Relaxed structures: AsSe2

In AsSe2, one Se atom in 24 (site 3 of 4) was replaced by P, S or Sb. All runs used one cell of 36 atoms, in which the atoms and the lattice relaxed.

AsSe2 (C2/m), relaxed in r2SCAN+D3(BJ)-ATM (our DFT code):
{"group": "C2/m", "cell": {"a": 15.673, "b": 3.852, "c": 12.108, "beta": 124.68}, "sites": [["As", "4i", 0.13, 0, 0.4398], ["As", "4i", 0.1827, 0, 0.0582], ["Se", "4i", 0.0328, 0.5, 0.933], ["Se", "4i", 0.0914, 0.5, 0.563], ["Se", "4i", 0.1685, 0, 0.851], ["Se", "4i", 0.2026, 0.5, 0.3513]]}

AsSe2 (C2/m), relaxed in LDA (CP2K):
{"group": "C2/m", "cell": {"a": 15.623, "b": 3.795, "c": 11.773, "beta": 127.15}, "sites": [["As", "4i", 0.1254, 0, 0.4289], ["As", "4i", 0.1899, 0, 0.0688], ["Se", "4i", 0.035, 0.5, 0.9336], ["Se", "4i", 0.0948, 0.5, 0.5623], ["Se", "4i", 0.1595, 0, 0.8414], ["Se", "4i", 0.1981, 0.5, 0.3431]]}

P substituting for Se (site 3 of 4) in AsSe2 (C2/m), 1 in 24, relaxed in r2SCAN+D3(BJ) (our DFT code):
36
Lattice="7.8476 -5.7505 0.0455 -7.8476 -5.7505 -0.0455 -0.9041 -5.7505 -9.8478" pbc="T T T"
As -6.26 -11.501 -9.265
Se -1.891 -15.335 -9.187
As 1.563 -13.419 -9.247
Se -1.864 -11.501 -9.187
As 1.563 -9.583 -9.247
Se -1.891 -7.667 -9.187
Se -4.559 -13.403 -8.387
Se -4.559 -9.599 -8.387
Se 3.256 -11.501 -8.318
Se -8.012 -9.578 -6.452
Se -0.136 -11.501 -6.352
Se -0.165 -7.674 -6.407
Se -5.347 -7.836 -5.582
P 2.417 -5.75 -5.59
As -1.899 -13.439 -5.535
As -1.899 -9.563 -5.535
Se 2.501 -9.416 -5.536
As -1.893 -5.751 -5.527
Se -3.555 -11.501 -4.412
As 1.201 -7.512 -4.435
As 1.201 -3.989 -4.435
Se 4.486 -9.557 -4.282
Se -3.362 -7.694 -4.327
As 0.765 -11.501 -4.135
Se -0.806 -9.657 -3.413
Se 7.042 -7.595 -3.368
Se -0.823 -5.75 -3.415
Se 3.684 -7.677 -1.456
Se -4.16 -5.75 -1.501
Se 3.684 -3.824 -1.456
Se 1.007 -5.751 -0.65
Se 0.981 -9.593 -0.646
As -2.463 -7.652 -0.616
As -2.463 -3.849 -0.616
Se 0.981 -1.908 -0.646
As 5.398 -5.75 -0.525

P substituting for Se (site 3 of 4) in AsSe2 (C2/m), 1 in 24, relaxed in rVV10 (our DFT code):
36
Lattice="8.029 -5.8754 -0.0233 -8.029 -5.8754 0.0233 -0.8387 -5.8754 -9.8337" pbc="T T T"
Se -1.852 -15.663 -9.177
As 1.723 -13.711 -9.225
As -6.312 -11.751 -9.175
Se -1.832 -11.751 -9.169
As 1.723 -9.79 -9.225
Se -1.852 -7.839 -9.177
Se -4.538 -13.717 -8.28
Se 3.448 -11.751 -8.301
Se -4.538 -9.785 -8.28
Se -0.128 -7.848 -6.451
Se -0.118 -11.751 -6.385
Se -8.157 -9.778 -6.428
Se 2.57 -9.665 -5.551
P 2.497 -5.875 -5.61
As -1.899 -13.728 -5.535
As -1.899 -9.773 -5.535
Se -5.459 -7.961 -5.528
As -1.899 -5.875 -5.544
Se -3.595 -11.751 -4.368
As 1.254 -7.675 -4.413
As 1.254 -4.076 -4.413
Se 4.638 -9.799 -4.316
Se -3.391 -7.828 -4.293
As 0.85 -11.751 -4.12
Se -0.777 -9.863 -3.358
Se 7.252 -7.763 -3.381
Se -0.778 -5.875 -3.377
Se 3.744 -7.839 -1.543
Se -4.289 -5.875 -1.504
Se 3.744 -3.912 -1.543
Se 1.035 -5.875 -0.66
Se 1.026 -9.822 -0.648
As -2.531 -7.814 -0.612
As 5.495 -5.875 -0.623
As -2.531 -3.937 -0.612
Se 1.026 -1.929 -0.648

P substituting for Se (site 3 of 4) in AsSe2 (C2/m), 1 in 24, relaxed in r2SCAN+D3(BJ)-ATM (our DFT code):
36
Lattice="7.8507 -5.7622 0.0532 -7.8507 -5.7622 -0.0532 -0.9137 -5.7622 -9.9314" pbc="T T T"
As -6.27 -11.524 -9.36
Se -1.902 -15.368 -9.266
As 1.546 -13.445 -9.338
Se -1.872 -11.524 -9.266
As 1.546 -9.603 -9.338
Se -1.902 -7.681 -9.266
Se -4.579 -13.426 -8.474
Se -4.579 -9.623 -8.474
Se 3.24 -11.524 -8.393
Se -8.025 -9.601 -6.505
Se -0.174 -7.685 -6.452
Se -0.142 -11.524 -6.399
As -1.904 -13.468 -5.567
As -1.904 -9.581 -5.567
Se 2.509 -9.422 -5.587
Se -5.342 -7.864 -5.64
As -1.896 -5.762 -5.555
P 2.423 -5.762 -5.636
As 1.204 -7.527 -4.49
As 1.204 -3.997 -4.49
Se -3.563 -11.524 -4.449
Se -3.371 -7.717 -4.362
Se 4.479 -9.57 -4.309
As 0.761 -11.524 -4.185
Se -0.802 -9.68 -3.451
Se 7.048 -7.606 -3.398
Se -0.828 -5.762 -3.447
Se 3.689 -7.694 -1.454
Se -4.156 -5.762 -1.508
Se 3.689 -3.83 -1.454
Se 0.975 -9.607 -0.65
Se 1.004 -5.762 -0.653
Se 0.975 -1.918 -0.65
As -2.465 -7.668 -0.613
As -2.465 -3.856 -0.613
As 5.402 -5.762 -0.507

P substituting for Se (site 3 of 4) in AsSe2 (C2/m), 1 in 24, relaxed in LDA (CP2K):
36
Lattice="7.7876 -5.6629 -0.0382 -7.7876 -5.6629 0.0382 -0.7951 -5.6629 -9.3448" pbc="T T T"
Se -1.814 -15.1 -8.71
As 1.677 -13.218 -8.713
Se -1.8 -11.326 -8.708
As 1.677 -9.434 -8.713
Se -1.814 -7.552 -8.71
As -6.107 -11.326 -8.621
Se 3.379 -11.326 -7.877
Se -4.388 -13.22 -7.817
Se -4.388 -9.432 -7.817
Se -0.098 -7.569 -6.168
Se -0.101 -11.326 -6.117
Se -7.885 -9.42 -6.13
As -1.817 -5.663 -5.361
As -1.832 -13.218 -5.306
As -1.832 -9.434 -5.306
Se 2.468 -9.39 -5.263
P 2.416 -5.663 -5.324
Se -5.32 -7.599 -5.225
Se -3.42 -11.326 -4.132
Se 4.555 -9.46 -4.11
Se -3.233 -7.529 -4.072
As 1.181 -7.411 -4.112
As 1.181 -3.915 -4.112
As 0.936 -11.326 -3.926
Se -0.72 -9.472 -3.165
Se 7.068 -7.517 -3.203
Se -0.695 -5.663 -3.216
Se 3.603 -7.555 -1.511
Se 3.603 -3.771 -1.511
Se -4.197 -5.663 -1.441
As 5.317 -5.663 -0.682
Se 1.011 -9.467 -0.618
As -2.474 -7.539 -0.628
Se 1.013 -5.663 -0.638
As -2.474 -3.787 -0.628
Se 1.011 -1.859 -0.618

S substituting for Se (site 3 of 4) in AsSe2 (C2/m), 1 in 24, relaxed in r2SCAN+D3(BJ) (our DFT code):
36
Lattice="7.8016 -5.7587 0.0546 -7.8016 -5.7587 -0.0546 -0.9107 -5.7587 -9.8751" pbc="T T T"
As 1.519 -13.437 -9.273
As -6.265 -11.517 -9.315
As 1.519 -9.598 -9.273
Se -1.898 -15.362 -9.205
Se -1.889 -11.517 -9.202
Se -1.898 -7.673 -9.205
Se -4.584 -13.421 -8.408
Se 3.227 -11.517 -8.36
Se -4.584 -9.614 -8.408
Se -7.939 -9.613 -6.476
Se -0.155 -11.517 -6.426
Se -0.137 -7.664 -6.422
As -1.918 -13.452 -5.575
As -1.918 -9.583 -5.575
Se -5.337 -7.696 -5.603
As -1.874 -5.759 -5.575
Se 2.465 -9.58 -5.548
S 2.464 -5.759 -5.437
Se -3.421 -11.517 -4.371
As 0.985 -11.517 -4.324
Se 4.453 -9.589 -4.286
Se -3.348 -7.687 -4.341
As 1.036 -7.666 -4.332
As 1.036 -3.852 -4.332
Se -0.741 -9.596 -3.482
Se -0.741 -5.759 -3.468
Se 7.06 -7.68 -3.428
Se 3.651 -7.686 -1.45
Se -4.151 -5.759 -1.505
Se 3.651 -3.832 -1.45
Se 0.963 -9.584 -0.662
Se 0.975 -5.759 -0.655
Se 0.963 -1.934 -0.662
As -2.458 -7.675 -0.59
As -2.458 -3.842 -0.59
As 5.354 -5.759 -0.537

S substituting for Se (site 3 of 4) in AsSe2 (C2/m), 1 in 24, relaxed in rVV10 (our DFT code):
36
Lattice="7.9961 -5.891 -0.0109 -7.9961 -5.891 0.0109 -0.8507 -5.891 -9.8464" pbc="T T T"
Se -1.876 -15.714 -9.181
As 1.663 -13.747 -9.24
As -6.319 -11.782 -9.208
Se -1.87 -11.782 -9.176
As 1.663 -9.818 -9.24
Se -1.876 -7.85 -9.181
Se -4.586 -13.733 -8.296
Se 3.422 -11.782 -8.319
Se -4.586 -9.831 -8.296
Se -0.125 -11.782 -6.453
Se -0.105 -7.843 -6.457
Se -8.101 -9.83 -6.446
As -1.916 -13.76 -5.571
As -1.916 -9.804 -5.571
Se 2.551 -9.808 -5.554
As -1.878 -5.891 -5.573
Se -5.445 -7.865 -5.543
S 2.563 -5.891 -5.441
Se -3.45 -11.782 -4.332
As 1.051 -11.782 -4.295
Se 4.624 -9.815 -4.314
Se -3.372 -7.858 -4.303
As 1.097 -7.842 -4.309
As 1.097 -3.94 -4.309
Se -0.71 -9.809 -3.419
Se 7.286 -7.864 -3.43
Se -0.709 -5.891 -3.41
Se 3.709 -7.861 -1.536
Se -4.29 -5.891 -1.517
Se 3.709 -3.921 -1.536
Se 1.001 -9.808 -0.66
Se 1.008 -5.891 -0.656
Se 1.001 -1.974 -0.66
As -2.542 -7.851 -0.593
As 5.459 -5.891 -0.618
As -2.542 -3.931 -0.593

S substituting for Se (site 3 of 4) in AsSe2 (C2/m), 1 in 24, relaxed in r2SCAN+D3(BJ)-ATM (our DFT code):
36
Lattice="7.8031 -5.7678 0.0644 -7.8031 -5.7678 -0.0644 -0.9227 -5.7678 -9.9611" pbc="T T T"
As 1.505 -13.458 -9.364
As -6.283 -11.536 -9.418
As 1.505 -9.613 -9.364
Se -1.907 -15.385 -9.285
Se -1.899 -11.536 -9.282
Se -1.907 -7.686 -9.285
Se -4.605 -13.443 -8.497
Se -4.605 -9.628 -8.497
Se 3.207 -11.536 -8.438
Se -0.165 -11.536 -6.474
Se -7.951 -9.628 -6.533
Se -0.148 -7.675 -6.468
Se -5.337 -7.711 -5.661
As -1.926 -13.473 -5.61
As -1.926 -9.598 -5.61
Se 2.466 -9.592 -5.597
As -1.882 -5.768 -5.608
S 2.463 -5.768 -5.484
Se -3.434 -11.536 -4.409
As 0.979 -11.536 -4.376
Se -3.361 -7.701 -4.379
As 1.034 -7.678 -4.385
As 1.034 -3.858 -4.385
Se 4.443 -9.603 -4.315
Se -0.743 -9.613 -3.522
Se 7.061 -7.69 -3.458
Se -0.743 -5.768 -3.507
Se -4.143 -5.768 -1.513
Se 3.66 -7.697 -1.448
Se 3.66 -3.838 -1.448
Se 0.96 -9.6 -0.667
Se 0.971 -5.768 -0.66
Se 0.96 -1.935 -0.667
As -2.454 -7.687 -0.583
As -2.454 -3.849 -0.583
As 5.358 -5.768 -0.521

S substituting for Se (site 3 of 4) in AsSe2 (C2/m), 1 in 24, relaxed in LDA (CP2K):
36
Lattice="7.7792 -5.6811 -0.033 -7.7792 -5.6811 0.033 -0.8008 -5.6811 -9.3678" pbc="T T T"
Se -1.824 -15.153 -8.727
As 1.652 -13.258 -8.734
As -6.132 -11.362 -8.69
Se -1.82 -11.362 -8.723
As 1.652 -9.467 -8.734
Se -1.824 -7.571 -8.727
Se -4.421 -13.252 -7.85
Se 3.37 -11.362 -7.899
Se -4.421 -9.473 -7.85
Se -0.098 -11.362 -6.165
Se -0.076 -7.567 -6.171
Se -7.855 -9.477 -6.138
As -1.836 -13.27 -5.363
As -1.836 -9.454 -5.363
As -1.815 -5.681 -5.361
Se 2.469 -9.461 -5.288
Se -5.311 -7.583 -5.255
S 2.48 -5.681 -5.181
Se -3.31 -11.362 -4.118
Se 4.546 -9.472 -4.122
Se -3.233 -7.571 -4.089
As 1.038 -11.362 -4.027
As 1.079 -7.555 -4.04
As 1.079 -3.807 -4.04
Se 7.095 -7.585 -3.26
Se -0.685 -9.458 -3.227
Se -0.682 -5.681 -3.221
Se 3.589 -7.578 -1.502
Se -4.198 -5.681 -1.46
Se 3.589 -3.784 -1.502
As 5.301 -5.681 -0.667
Se 0.995 -9.466 -0.633
As -2.482 -7.571 -0.615
Se 0.998 -5.681 -0.632
As -2.482 -3.792 -0.615
Se 0.995 -1.896 -0.633

Sb substituting for Se (site 3 of 4) in AsSe2 (C2/m), 1 in 24, relaxed in r2SCAN+D3(BJ) (our DFT code):
36
Lattice="7.8985 -5.7721 -0.0502 -7.8985 -5.7721 0.0502 -0.7952 -5.7721 -9.9162" pbc="T T T"
Se -1.727 -15.405 -9.286
As 1.783 -13.455 -9.34
As -6.172 -11.544 -9.336
Se -1.718 -11.544 -9.285
As 1.783 -9.634 -9.34
Se -1.727 -7.683 -9.286
Se 3.463 -11.544 -8.46
Se -4.379 -13.495 -8.435
Se -4.379 -9.594 -8.435
Se -0.138 -11.544 -6.368
Se -0.183 -7.729 -6.388
Se -8.082 -9.588 -6.338
Sb 2.397 -5.772 -5.918
Se 2.511 -9.48 -5.585
As -1.917 -13.445 -5.51
As -1.917 -9.644 -5.51
Se -5.387 -7.836 -5.535
As -1.911 -5.772 -5.511
Se -3.455 -11.544 -4.357
Se 4.521 -9.59 -4.358
As 1.113 -7.648 -4.373
As 1.113 -3.896 -4.373
Se -3.378 -7.727 -4.308
As 0.818 -11.544 -4.181
Se 7.126 -7.613 -3.462
Se -0.772 -9.703 -3.412
Se -0.771 -5.772 -3.429
Se 3.729 -7.707 -1.514
Se -4.139 -5.772 -1.481
Se 3.729 -3.837 -1.514
Se 1.049 -9.662 -0.664
Se 1.054 -5.772 -0.67
Se 1.049 -1.883 -0.664
As -2.446 -7.679 -0.626
As 5.49 -5.772 -0.615
As -2.446 -3.866 -0.626

Sb substituting for Se (site 3 of 4) in AsSe2 (C2/m), 1 in 24, relaxed in rVV10 (our DFT code):
36
Lattice="8.0858 -5.9049 -0.1049 -8.0858 -5.9049 0.1049 -0.7452 -5.9049 -9.8847" pbc="T T T"
Se -1.714 -15.745 -9.253
As 1.927 -13.762 -9.281
As -6.281 -11.81 -9.277
As 1.927 -9.858 -9.281
Se -1.714 -7.874 -9.253
Se -1.72 -11.81 -9.247
Se 3.629 -11.81 -8.407
Se -4.385 -13.838 -8.316
Se -4.385 -9.781 -8.316
Se -0.111 -11.81 -6.41
Se -0.147 -7.906 -6.425
Se -8.233 -9.808 -6.32
Sb 2.487 -5.905 -5.92
Se 2.581 -9.741 -5.58
As -1.913 -13.754 -5.511
As -1.913 -9.865 -5.511
Se -5.505 -7.973 -5.475
As -1.92 -5.905 -5.517
Se 4.68 -9.828 -4.381
Se -3.478 -11.81 -4.312
Se -3.406 -7.887 -4.277
As 1.155 -7.826 -4.337
As 1.155 -3.983 -4.337
As 0.921 -11.81 -4.182
Se 7.345 -7.79 -3.464
Se -0.741 -9.924 -3.359
Se -0.736 -5.905 -3.377
Se 3.785 -7.873 -1.583
Se 3.785 -3.937 -1.583
Se -4.269 -5.905 -1.506
Se 1.085 -9.893 -0.661
Se 1.071 -5.905 -0.665
As 5.584 -5.905 -0.692
Se 1.085 -1.917 -0.661
As -2.523 -7.852 -0.623
As -2.523 -3.957 -0.623

Sb substituting for Se (site 3 of 4) in AsSe2 (C2/m), 1 in 24, relaxed in r2SCAN+D3(BJ)-ATM (our DFT code):
36
Lattice="7.9025 -5.7842 -0.0485 -7.9025 -5.7842 0.0485 -0.7983 -5.7842 -9.9984" pbc="T T T"
Se -1.729 -15.442 -9.366
As 1.782 -13.481 -9.431
As -6.185 -11.568 -9.427
Se -1.718 -11.568 -9.363
As 1.782 -9.656 -9.431
Se -1.729 -7.695 -9.366
Se -4.388 -13.526 -8.516
Se 3.457 -11.568 -8.542
Se -4.388 -9.611 -8.516
Se -0.146 -11.568 -6.41
Se -8.094 -9.609 -6.384
Se -0.192 -7.744 -6.432
Sb 2.404 -5.784 -5.97
Se 2.518 -9.492 -5.633
Se -5.384 -7.861 -5.585
As -1.921 -13.474 -5.539
As -1.921 -9.663 -5.539
As -1.913 -5.784 -5.539
Se -3.464 -11.569 -4.393
Se 4.517 -9.607 -4.388
As 1.118 -7.663 -4.428
As 1.118 -3.906 -4.428
Se -3.385 -7.746 -4.339
As 0.81 -11.568 -4.224
Se 7.135 -7.626 -3.495
Se -0.77 -5.784 -3.462
Se -0.768 -9.727 -3.446
Se 3.735 -7.726 -1.518
Se -4.136 -5.784 -1.482
Se 3.735 -3.843 -1.518
Se 1.047 -9.686 -0.669
Se 1.051 -5.784 -0.676
Se 1.047 -1.883 -0.669
As -2.449 -7.694 -0.621
As 5.5 -5.784 -0.607
As -2.449 -3.874 -0.621

Sb substituting for Se (site 3 of 4) in AsSe2 (C2/m), 1 in 24, relaxed in LDA (CP2K):
36
Lattice="7.8522 -5.6846 -0.1327 -7.8522 -5.6846 0.1327 -0.6838 -5.6846 -9.4228" pbc="T T T"
Se -1.658 -15.156 -8.807
As 1.872 -13.262 -8.82
Se -1.652 -11.369 -8.82
As 1.872 -9.477 -8.82
Se -1.658 -7.582 -8.807
As -5.959 -11.369 -8.706
Se 3.596 -11.369 -8
Se -4.227 -13.258 -7.894
Se -4.227 -9.481 -7.894
Se -0.078 -11.369 -6.164
Se -0.12 -7.608 -6.147
Se -7.972 -9.446 -6.014
Sb 2.407 -5.685 -5.613
As -1.826 -13.231 -5.306
As -1.826 -9.508 -5.306
Se 2.488 -9.428 -5.322
As -1.849 -5.685 -5.326
Se -5.364 -7.626 -5.19
Se 4.598 -9.454 -4.198
Se -3.3 -11.369 -4.077
Se -3.254 -7.599 -4.065
As 1.035 -11.369 -4.015
As 1.08 -7.549 -4.042
As 1.08 -3.821 -4.042
Se 7.169 -7.524 -3.313
Se -0.683 -9.53 -3.18
Se -0.676 -5.685 -3.206
Se 3.652 -7.585 -1.554
Se 3.652 -3.785 -1.554
Se -4.167 -5.685 -1.457
As -2.457 -7.573 -0.654
As 5.401 -5.685 -0.737
As -2.457 -3.797 -0.654
Se 1.063 -9.481 -0.634
Se 1.074 -5.685 -0.638
Se 1.063 -1.889 -0.634
